Relaxed structures from a DFT study of interstitial H near the interface of nitrided SiO2 on 4H-SiC(11-20)

They can include metastable forms and reference structures, such as a clean host or a free molecule. Learned potentials proposed many of the starting structures, and made any amorphous part.

A periodic cell (C68H5N12O60Si107, charge +1), relaxed in r2SCAN:
252
Lattice="10.6618 0 0 0 10.0772 0 0.2082 1.0451 27.3764" pbc="T T T"
Si 2.645 0.183 0.587
C 2.728 2.139 0.559
Si 0.958 2.881 0.623
Si 10.04 5.414 0.617
Si 6.159 7.882 0.645
Si 8.021 0.412 0.7
C 6.289 9.734 0.674
Si 6.257 2.83 0.779
N 0.924 4.652 0.827
Si 4.553 5.315 0.766
Si 0.966 7.868 0.759
N 1.016 9.625 0.844
N 7.848 2.162 0.888
N 6.2 4.612 0.853
N 4.618 7.061 0.895
N 10.042 7.156 0.877
Si 7.369 5.449 1.712
C 8.976 4.682 2.048
C 0.037 2.144 2.122
C 7.222 7.221 2.063
C 3.618 9.669 2.126
C 8.966 9.722 2.138
Si 0.083 0.255 2.162
Si 5.37 0.267 2.196
C 5.343 2.156 2.25
Si 3.573 2.747 2.202
Si 8.907 2.775 2.152
C 3.59 4.649 2.22
Si 1.825 5.285 2.205
C 1.877 7.165 2.22
Si 3.642 7.768 2.21
Si 9.015 7.838 2.152
H 6.959 4.882 3.265
Si 2.713 0.221 3.713
Si 8.071 0.247 3.728
C 2.685 2.123 3.725
C 8.056 2.161 3.736
Si 0.907 2.757 3.723
C 0.918 4.652 3.736
Si 9.808 5.307 3.719
C 9.817 7.199 3.732
Si 6.295 7.779 3.726
C 0.931 9.694 3.734
C 6.287 9.677 3.715
Si 6.246 2.701 3.804
Si 4.449 5.28 3.782
C 4.517 7.17 3.757
Si 0.955 7.802 3.754
C 6.177 4.568 3.963
Si 0.053 0.24 5.286
Si 5.381 0.211 5.285
C 5.358 2.098 5.313
C 10.701 2.135 5.271
Si 3.581 2.74 5.288
Si 8.928 2.759 5.292
C 3.58 4.634 5.302
C 8.92 4.652 5.261
Si 1.803 5.271 5.295
C 1.83 7.168 5.284
C 7.166 7.161 5.269
Si 3.61 7.791 5.298
Si 8.941 7.801 5.286
C 3.601 9.675 5.262
C 8.935 9.689 5.271
Si 7.148 5.273 5.395
C 2.701 2.126 6.826
C 8.036 2.134 6.826
Si 6.255 2.744 6.849
Si 0.925 2.752 6.826
C 0.924 4.641 6.826
Si 9.818 5.279 6.825
C 4.491 7.166 6.83
C 9.824 7.172 6.816
Si 0.94 7.795 6.828
Si 6.267 7.791 6.824
C 0.935 9.682 6.825
C 6.269 9.674 6.816
Si 2.711 10.309 6.824
Si 8.045 10.315 6.824
C 6.251 4.636 6.884
Si 4.475 5.271 6.85
C 5.366 2.126 8.368
C 10.701 2.128 8.361
Si 3.59 2.751 8.379
Si 8.925 2.752 8.377
C 3.588 4.64 8.373
C 8.925 4.642 8.36
Si 1.814 5.273 8.372
Si 7.151 5.274 8.401
C 1.826 7.167 8.355
C 7.16 7.166 8.351
Si 3.601 7.793 8.375
Si 8.936 7.793 8.363
C 3.598 9.681 8.361
C 8.933 9.682 8.358
Si 5.375 10.31 8.362
Si 10.709 10.312 8.379
C 2.699 2.128 9.919
C 8.031 2.13 9.913
Si 0.92 2.748 9.913
Si 6.254 2.755 9.908
C 0.925 4.637 9.902
C 6.259 4.644 9.921
Si 4.485 5.275 9.914
Si 9.812 5.269 9.91
C 4.498 7.171 9.907
C 9.827 7.165 9.89
Si 0.944 7.789 9.9
Si 6.275 7.795 9.896
C 0.936 9.679 9.924
C 6.268 9.681 9.885
Si 2.711 10.31 9.919
Si 8.045 10.313 9.908
C 5.37 2.141 11.432
C 10.693 2.123 11.445
C 3.606 4.65 11.443
Si 1.821 5.262 11.439
C 1.838 7.169 11.418
C 7.167 7.176 11.42
Si 8.954 7.794 11.433
C 8.93 9.686 11.444
Si 5.387 10.317 11.424
Si 8.909 2.741 11.472
Si 3.581 2.758 11.469
C 8.912 4.635 11.45
Si 7.139 5.28 11.457
Si 3.619 7.793 11.458
C 3.6 9.69 11.46
Si 10.707 10.303 11.484
C 2.656 2.139 13.046
C 8.009 2.121 13.045
Si 0.88 2.717 13.019
Si 6.24 2.766 12.992
C 0.92 4.62 12.981
C 6.255 4.655 13.027
Si 4.47 5.285 13.009
Si 9.834 5.278 12.966
C 4.542 7.167 13.018
C 9.877 7.165 12.96
Si 0.985 7.784 12.98
Si 6.308 7.793 12.984
C 6.282 9.687 12.957
Si 2.695 10.332 13.015
Si 8.059 10.293 13.018
C 0.941 9.672 13.08
N 2.004 7.101 14.242
N 10.564 1.999 14.328
N 5.213 2.137 14.264
N 3.48 4.62 14.319
N 7.313 7.133 14.279
Si 1.871 5.366 14.419
Si 8.926 7.812 14.444
N 9.001 9.574 14.35
Si 5.338 10.451 14.382
Si 8.981 2.761 14.546
Si 3.633 2.868 14.481
C 8.987 4.663 14.549
Si 7.231 5.374 14.476
Si 3.58 7.816 14.487
C 3.64 9.682 14.489
Si 10.589 10.324 14.57
H 3.13 10.037 15.395
O 6.348 10.114 15.585
O 0.907 5.148 15.734
H 8.399 2.264 15.811
O 6.453 4.92 15.815
O 9.635 7.105 15.751
Si 9.968 5.494 15.922
O 4.18 7.309 15.907
O 3.135 2.514 16.006
O 0.435 9.889 16.08
O 4.148 4.676 17.132
Si 5.731 5.042 17.239
Si 6.393 10.011 17.168
Si 3.327 3.317 17.423
O 9.52 5.041 17.409
Si 4.636 7.588 17.432
O 5.134 9.112 17.623
O 7.776 9.333 17.588
Si 0.527 9.97 17.714
O 6.405 1.406 17.783
O 5.837 6.559 17.772
O 0.377 1.443 18.117
O 1.89 3.577 18.084
O 6.401 3.993 18.26
O 1.957 9.441 18.257
O 4.212 2.498 18.518
O 3.419 7.332 18.462
O 10.082 9.138 18.573
Si 5.821 2.559 18.722
Si 0.932 2.657 19.008
Si 9.861 5.014 18.988
Si 8.527 9.277 19.01
O 0.42 6.044 19.301
Si 2.741 8.512 19.331
O 10.313 3.533 19.452
O 7.885 8.02 19.795
O 8.607 5.482 19.911
O 8.268 10.584 19.945
O 3.939 9.319 20.054
O 6.3 2.324 20.232
O 1.807 2.143 20.265
O 1.778 7.915 20.491
Si 0.658 6.788 20.723
Si 8.43 6.86 20.764
Si 7.206 1.198 20.96
O 9.898 7.391 21.232
Si 4.56 9.78 21.464
O 6.146 10.139 21.459
Si 2.352 1.829 21.734
O 3.747 1.039 21.844
O 1.049 5.706 21.876
O 7.464 6.627 22.034
O 8.056 1.955 22.124
O 1.178 0.969 22.465
O 4.294 8.581 22.524
O 2.642 3.166 22.612
O 9.682 4.123 22.628
O 7.004 4.216 22.946
Si 8.332 3.278 23.022
Si 0.189 5.156 23.133
Si 6.841 5.794 23.284
O 5.309 6.307 23.564
Si 4.947 7.888 23.818
O 10.195 6.378 23.945
O 6.403 8.544 24.017
Si 1.03 10.844 24.057
Si 2.309 3.393 24.174
O 1.198 4.546 24.235
O 10.144 10.709 24.434
O 1.921 9.591 24.522
O 8.606 2.799 24.559
O 7.698 5.992 24.665
O 1.65 2.061 24.816
O 8.892 8.274 25.038
O 7.564 10.54 25.008
O 3.593 3.754 25.08
Si 9.109 6.675 25.072
O 4.039 8.239 25.132
Si 8.907 1.342 25.171
Si 7.435 8.95 25.154
Si 2.875 9.186 25.753
Si 4.032 4.003 26.603
O 9.556 6.152 26.554
O 6.888 8.416 26.585
O 3.413 10.505 26.61
O 9.179 1.326 26.766
O 5.585 3.483 26.829
H 0.416 3.632 26.766
O 4.102 5.633 26.841
O 1.925 8.38 26.796
H 5.962 1.075 27.167

A periodic cell (C68H5N12O60Si107, net moment 1 μB), relaxed in r2SCAN:
252
Lattice="10.6618 0 0 0 10.0772 0 0.2082 1.0451 27.3764" pbc="T T T"
Si 2.639 0.164 0.606
C 2.751 2.126 0.561
Si 0.961 2.88 0.632
Si 7.984 0.433 0.72
Si 9.963 5.399 0.675
Si 6.185 7.83 0.716
C 6.275 9.711 0.723
N 0.883 4.645 0.842
N 6.256 4.678 0.815
Si 4.603 5.286 0.766
Si 0.933 7.847 0.773
N 1.002 9.61 0.85
N 7.867 2.196 0.861
N 4.615 7.04 0.909
N 10.007 7.146 0.897
H 5.767 2.378 1.491
C 0.042 2.135 2.129
C 8.937 4.675 2.108
C 3.597 9.634 2.143
C 8.946 9.719 2.147
Si 0.065 0.246 2.167
Si 5.348 0.221 2.245
Si 3.56 2.736 2.221
Si 8.901 2.785 2.159
C 3.595 4.633 2.21
Si 1.824 5.269 2.197
Si 7.167 5.288 2.177
C 1.865 7.146 2.22
C 7.199 7.18 2.155
Si 3.633 7.741 2.214
Si 8.969 7.812 2.175
C 5.264 2.068 2.382
Si 2.703 0.212 3.718
Si 8.058 0.245 3.733
C 2.669 2.114 3.741
C 8.055 2.147 3.735
Si 0.905 2.751 3.727
C 0.933 4.644 3.742
C 6.281 4.654 3.735
Si 9.819 5.286 3.717
C 9.821 7.187 3.745
Si 6.295 7.787 3.742
C 0.923 9.684 3.74
Si 6.265 2.76 3.778
Si 4.492 5.267 3.758
C 4.511 7.166 3.769
Si 0.948 7.791 3.754
C 6.282 9.667 3.752
Si 0.05 0.236 5.284
Si 5.388 0.234 5.284
C 5.377 2.131 5.307
C 10.699 2.13 5.277
Si 3.593 2.745 5.28
Si 8.93 2.757 5.282
C 3.6 4.635 5.287
C 8.935 4.647 5.264
Si 1.822 5.27 5.282
Si 7.16 5.276 5.28
C 1.834 7.168 5.287
C 7.171 7.166 5.281
Si 3.614 7.792 5.292
Si 8.942 7.797 5.285
C 3.605 9.682 5.269
C 8.935 9.686 5.278
C 2.709 2.129 6.825
C 8.041 2.135 6.826
Si 0.932 2.753 6.817
Si 6.263 2.756 6.832
C 0.936 4.642 6.821
C 6.27 4.646 6.821
Si 4.492 5.272 6.824
Si 9.825 5.277 6.812
C 4.498 7.169 6.83
C 9.83 7.171 6.82
Si 0.945 7.794 6.821
Si 6.275 7.793 6.816
C 0.94 9.683 6.827
C 6.271 9.681 6.821
Si 2.715 10.313 6.818
Si 8.047 10.316 6.819
C 7.167 7.171 8.349
C 5.375 2.134 8.363
C 10.708 2.13 8.36
Si 3.599 2.755 8.368
Si 8.932 2.755 8.366
C 3.602 4.645 8.361
C 8.935 4.644 8.354
Si 1.825 5.274 8.357
Si 7.16 5.278 8.356
C 1.834 7.17 8.354
Si 3.61 7.795 8.366
Si 8.942 7.794 8.355
C 3.604 9.685 8.362
C 8.939 9.684 8.359
Si 5.382 10.316 8.355
Si 10.715 10.314 8.371
C 2.707 2.132 9.915
C 8.039 2.133 9.909
Si 0.928 2.751 9.903
Si 6.262 2.76 9.894
C 0.935 4.64 9.895
C 6.27 4.649 9.896
Si 4.495 5.278 9.896
Si 9.82 5.272 9.896
C 4.506 7.175 9.905
C 9.835 7.167 9.888
Si 0.952 7.791 9.891
Si 6.283 7.798 9.886
C 0.943 9.681 9.923
C 6.275 9.685 9.884
Si 2.719 10.313 9.91
Si 8.052 10.316 9.9
C 5.379 2.145 11.426
C 10.701 2.126 11.442
C 8.921 4.638 11.444
C 3.616 4.654 11.434
Si 1.83 5.265 11.427
Si 7.148 5.283 11.435
C 1.846 7.172 11.415
C 7.175 7.18 11.416
Si 3.627 7.797 11.449
Si 8.962 7.797 11.424
C 8.937 9.689 11.442
Si 5.396 10.321 11.415
Si 8.917 2.744 11.461
Si 3.589 2.762 11.457
C 3.608 9.694 11.457
Si 10.715 10.306 11.476
C 2.663 2.143 13.041
C 8.016 2.124 13.041
Si 0.888 2.72 13.01
Si 6.248 2.769 12.981
C 0.928 4.623 12.975
C 6.263 4.659 13.014
Si 4.479 5.288 12.996
Si 9.842 5.281 12.955
C 4.551 7.17 13.016
C 9.886 7.168 12.956
Si 0.993 7.786 12.972
Si 6.317 7.795 12.975
C 6.29 9.69 12.954
Si 2.703 10.335 13.006
Si 8.068 10.296 13.011
C 0.949 9.675 13.078
N 2.012 7.104 14.239
N 10.572 2.003 14.325
N 5.221 2.141 14.259
N 3.49 4.625 14.312
N 7.321 7.136 14.275
N 9.008 9.577 14.349
Si 1.88 5.369 14.409
Si 8.935 7.815 14.436
Si 5.345 10.455 14.372
Si 8.988 2.763 14.537
Si 3.64 2.872 14.471
C 8.995 4.666 14.543
Si 7.239 5.377 14.462
Si 3.587 7.82 14.481
C 3.648 9.686 14.484
Si 10.597 10.328 14.563
H 3.138 10.041 15.39
O 6.349 10.116 15.582
O 0.916 5.15 15.727
O 9.642 7.107 15.747
H 8.409 2.27 15.805
O 6.458 4.924 15.805
Si 9.977 5.496 15.912
O 4.18 7.322 15.911
O 3.141 2.523 16.001
O 0.443 9.897 16.081
O 4.154 4.684 17.129
Si 5.738 5.048 17.227
Si 6.401 10.019 17.163
Si 3.334 3.323 17.416
O 9.537 5.044 17.404
Si 4.644 7.596 17.432
O 5.149 9.117 17.631
O 7.789 9.35 17.581
Si 0.539 9.975 17.713
O 6.413 1.414 17.776
O 5.846 6.564 17.764
O 0.397 1.447 18.123
O 1.901 3.584 18.087
O 6.407 4 18.251
O 1.965 9.438 18.257
O 4.219 2.505 18.511
O 3.435 7.338 18.472
O 10.09 9.149 18.575
Si 5.828 2.566 18.716
Si 0.947 2.663 19.016
Si 9.872 5.018 18.984
Si 8.534 9.288 19.006
O 0.43 6.045 19.306
Si 2.749 8.516 19.339
O 10.322 3.537 19.45
O 7.89 8.025 19.778
O 8.613 5.488 19.898
O 8.27 10.591 19.946
O 3.941 9.328 20.064
O 6.306 2.331 20.225
O 1.816 2.156 20.278
O 1.78 7.918 20.493
Si 0.658 6.791 20.73
Si 8.428 6.865 20.752
Si 7.211 1.21 20.964
O 9.895 7.398 21.224
Si 4.563 9.787 21.478
O 6.15 10.153 21.462
O 3.752 1.049 21.85
Si 2.353 1.838 21.753
O 1.044 5.718 21.888
O 7.446 6.632 22.005
O 8.064 1.977 22.115
O 1.18 0.973 22.473
O 4.302 8.588 22.532
O 2.643 3.173 22.629
O 9.682 4.142 22.648
O 7.004 4.228 22.943
Si 8.332 3.291 23.033
Si 0.191 5.175 23.159
Si 6.84 5.811 23.274
O 5.302 6.307 23.553
Si 4.936 7.885 23.837
O 10.204 6.402 23.962
O 6.392 8.528 24.049
Si 1.024 10.848 24.069
Si 2.315 3.4 24.199
O 1.207 4.559 24.245
O 10.134 10.722 24.431
O 1.913 9.594 24.525
O 8.592 2.797 24.564
O 7.71 6.022 24.635
O 1.64 2.068 24.821
O 8.887 8.291 25.049
O 7.545 10.541 24.969
O 3.601 3.746 25.094
Si 9.117 6.695 25.097
O 4.007 8.222 25.132
Si 8.887 1.332 25.177
Si 7.423 8.955 25.188
Si 2.851 9.173 25.772
Si 4.082 3.997 26.617
O 9.551 6.149 26.563
O 6.898 8.438 26.618
O 3.398 10.488 26.618
O 9.13 1.3 26.767
O 5.66 3.527 26.754
H 0.428 3.609 26.773
O 4.125 5.627 26.832
O 1.885 8.37 26.794
H 5.926 1.039 27.225
Si 7.046 4.332 27.251

A periodic cell (C68H5N12O60Si107, charge -1), relaxed in r2SCAN:
252
Lattice="10.6618 0 0 0 10.0772 0 0.2082 1.0451 27.3764" pbc="T T T"
Si 2.627 0.19 0.604
C 2.712 2.141 0.563
Si 0.935 2.889 0.643
Si 8.017 0.373 0.699
Si 4.555 5.319 0.746
Si 9.959 5.406 0.688
Si 6.178 7.817 0.714
C 6.29 9.687 0.697
N 7.892 2.094 0.811
N 0.881 4.657 0.843
N 6.166 4.697 0.817
Si 0.922 7.862 0.772
N 0.998 9.622 0.848
Si 6.317 2.912 0.863
N 4.583 7.073 0.889
N 10.001 7.158 0.888
C 0.017 2.144 2.13
Si 8.832 2.801 2.148
C 8.965 4.71 2.115
C 7.188 7.164 2.145
C 3.604 9.668 2.128
Si 0.059 0.26 2.165
Si 5.364 0.273 2.192
Si 3.574 2.754 2.199
H 7.139 3.45 2.243
C 3.573 4.658 2.213
Si 7.143 5.227 2.179
Si 1.813 5.282 2.2
C 1.857 7.166 2.219
Si 3.625 7.772 2.203
Si 8.957 7.8 2.174
C 8.955 9.698 2.152
C 5.31 2.133 2.251
Si 2.708 0.236 3.704
Si 8.062 0.251 3.728
C 2.678 2.134 3.728
Si 0.899 2.762 3.709
Si 6.29 2.806 3.706
C 0.926 4.656 3.749
Si 9.815 5.296 3.712
C 9.819 7.196 3.75
Si 0.942 7.808 3.749
Si 6.291 7.801 3.716
C 0.928 9.7 3.738
C 6.277 9.694 3.724
C 8.07 2.13 3.766
C 6.245 4.705 3.791
Si 4.478 5.294 3.759
C 4.5 7.194 3.76
Si 0.05 0.251 5.276
Si 5.389 0.262 5.258
C 0.043 2.145 5.278
C 5.38 2.152 5.276
Si 3.601 2.762 5.263
Si 8.93 2.766 5.277
C 3.588 4.654 5.292
C 8.926 4.661 5.268
Si 1.815 5.282 5.279
Si 7.147 5.301 5.286
C 1.831 7.182 5.286
C 7.167 7.193 5.277
Si 3.61 7.813 5.28
Si 8.94 7.81 5.28
C 3.606 9.701 5.263
C 8.939 9.691 5.28
C 2.71 2.146 6.819
C 8.04 2.148 6.829
Si 0.934 2.767 6.808
Si 6.26 2.771 6.805
C 0.93 4.656 6.824
C 6.266 4.662 6.832
Si 4.488 5.288 6.816
Si 9.818 5.288 6.805
C 4.495 7.186 6.825
C 9.828 7.182 6.822
Si 0.942 7.807 6.814
Si 6.272 7.814 6.803
C 0.94 9.696 6.826
C 6.269 9.7 6.81
Si 2.716 10.33 6.805
Si 8.047 10.331 6.808
C 7.163 7.186 8.346
Si 8.94 7.807 8.348
Si 5.382 10.333 8.339
C 5.375 2.149 8.354
C 10.707 2.143 8.358
Si 3.599 2.77 8.355
Si 8.928 2.768 8.358
C 3.599 4.659 8.361
C 8.93 4.657 8.357
Si 1.822 5.288 8.351
Si 7.155 5.291 8.353
C 1.832 7.183 8.353
Si 3.608 7.81 8.355
C 3.603 9.7 8.357
C 8.938 9.697 8.357
Si 10.713 10.327 8.363
C 2.706 2.145 9.912
C 8.037 2.145 9.91
Si 0.926 2.763 9.895
Si 6.26 2.773 9.883
C 0.932 4.652 9.895
C 6.267 4.662 9.899
Si 4.492 5.291 9.889
Si 9.817 5.284 9.89
C 4.504 7.188 9.902
C 9.833 7.18 9.887
Si 0.95 7.804 9.884
Si 6.281 7.811 9.877
C 0.942 9.694 9.921
C 6.273 9.699 9.878
Si 2.718 10.326 9.9
Si 8.051 10.328 9.891
C 10.699 2.138 11.44
C 5.377 2.158 11.422
Si 3.588 2.774 11.448
C 3.613 4.667 11.433
C 8.919 4.65 11.444
Si 1.827 5.277 11.421
Si 7.145 5.295 11.43
C 1.844 7.184 11.413
C 7.173 7.192 11.414
Si 3.626 7.809 11.441
Si 8.96 7.808 11.418
C 8.936 9.701 11.44
Si 5.394 10.333 11.406
Si 8.915 2.756 11.455
C 3.606 9.706 11.454
Si 10.713 10.318 11.469
C 8.015 2.135 13.04
C 2.661 2.153 13.038
Si 0.886 2.73 13.005
Si 6.246 2.779 12.975
C 0.926 4.634 12.974
C 6.261 4.67 13.015
Si 4.476 5.298 12.991
Si 9.839 5.292 12.951
C 4.549 7.181 13.013
C 9.884 7.179 12.955
Si 0.992 7.797 12.967
Si 6.315 7.806 12.969
C 6.289 9.702 12.95
Si 2.702 10.345 13
Si 8.067 10.307 13.005
C 0.947 9.686 13.078
N 2.009 7.115 14.238
N 10.571 2.014 14.325
N 5.221 2.151 14.258
N 3.488 4.635 14.312
N 7.318 7.147 14.274
N 9.006 9.588 14.349
Si 1.877 5.379 14.405
Si 8.933 7.825 14.431
Si 5.345 10.464 14.367
Si 8.986 2.774 14.532
Si 3.638 2.881 14.463
C 8.993 4.677 14.543
Si 7.236 5.388 14.459
Si 3.585 7.829 14.474
C 3.647 9.695 14.48
Si 10.596 10.338 14.561
H 3.137 10.05 15.386
O 6.343 10.122 15.583
O 0.914 5.163 15.727
O 9.638 7.119 15.746
H 8.409 2.282 15.803
O 6.461 4.936 15.807
Si 9.974 5.508 15.911
O 4.175 7.327 15.906
O 3.141 2.528 15.995
O 0.437 9.91 16.084
O 4.152 4.688 17.128
Si 5.736 5.053 17.226
Si 6.391 10.019 17.163
Si 3.332 3.326 17.411
O 9.536 5.062 17.407
Si 4.632 7.599 17.428
O 5.131 9.123 17.625
O 7.768 9.336 17.592
Si 0.53 9.977 17.717
O 6.41 1.415 17.776
O 5.837 6.57 17.765
O 0.399 1.446 18.139
O 1.898 3.586 18.079
O 6.403 4.003 18.251
O 1.953 9.431 18.265
O 4.218 2.507 18.506
O 3.423 7.335 18.467
O 10.075 9.15 18.57
Si 5.826 2.567 18.717
Si 0.949 2.67 19.021
Si 9.87 5.028 18.987
Si 8.522 9.283 19.014
O 0.431 6.05 19.315
Si 2.743 8.509 19.345
O 10.319 3.543 19.442
O 7.884 8.023 19.797
O 8.614 5.494 19.905
O 8.264 10.593 19.943
O 3.941 9.316 20.063
O 6.303 2.33 20.225
O 1.827 2.182 20.282
O 1.781 7.91 20.503
Si 0.654 6.788 20.746
Si 8.425 6.864 20.776
Si 7.208 1.209 20.97
O 9.894 7.407 21.229
Si 4.563 9.778 21.479
O 6.149 10.144 21.452
O 3.762 1.052 21.829
Si 2.364 1.845 21.757
O 1.03 5.71 21.897
O 7.454 6.618 22.03
O 8.061 1.969 22.118
O 1.195 0.965 22.457
O 4.3 8.58 22.529
O 2.659 3.17 22.639
O 9.699 4.106 22.658
O 7.015 4.216 22.945
Si 8.338 3.273 23.057
Si 0.19 5.157 23.178
Si 6.836 5.793 23.303
O 5.293 6.296 23.548
Si 4.931 7.876 23.843
O 10.171 6.369 23.969
O 6.391 8.51 24.037
Si 1.02 10.843 24.057
Si 2.33 3.396 24.215
O 1.235 4.57 24.249
O 10.124 10.706 24.378
O 1.919 9.598 24.516
O 8.6 2.773 24.578
O 7.691 5.986 24.669
O 1.617 2.071 24.806
O 7.542 10.521 24.941
O 8.874 8.265 25.039
O 3.623 3.715 25.104
Si 9.096 6.668 25.125
O 4.001 8.231 25.128
Si 8.892 1.297 25.175
Si 7.415 8.938 25.188
Si 2.849 9.187 25.778
Si 4.065 4.002 26.643
O 9.548 6.137 26.577
O 6.879 8.421 26.606
O 3.384 10.512 26.607
O 9.171 1.181 26.75
H 0.403 3.629 26.779
O 4.052 5.638 26.829
O 1.876 8.386 26.79
O 5.611 3.519 26.88
H 5.962 11.092 27.187
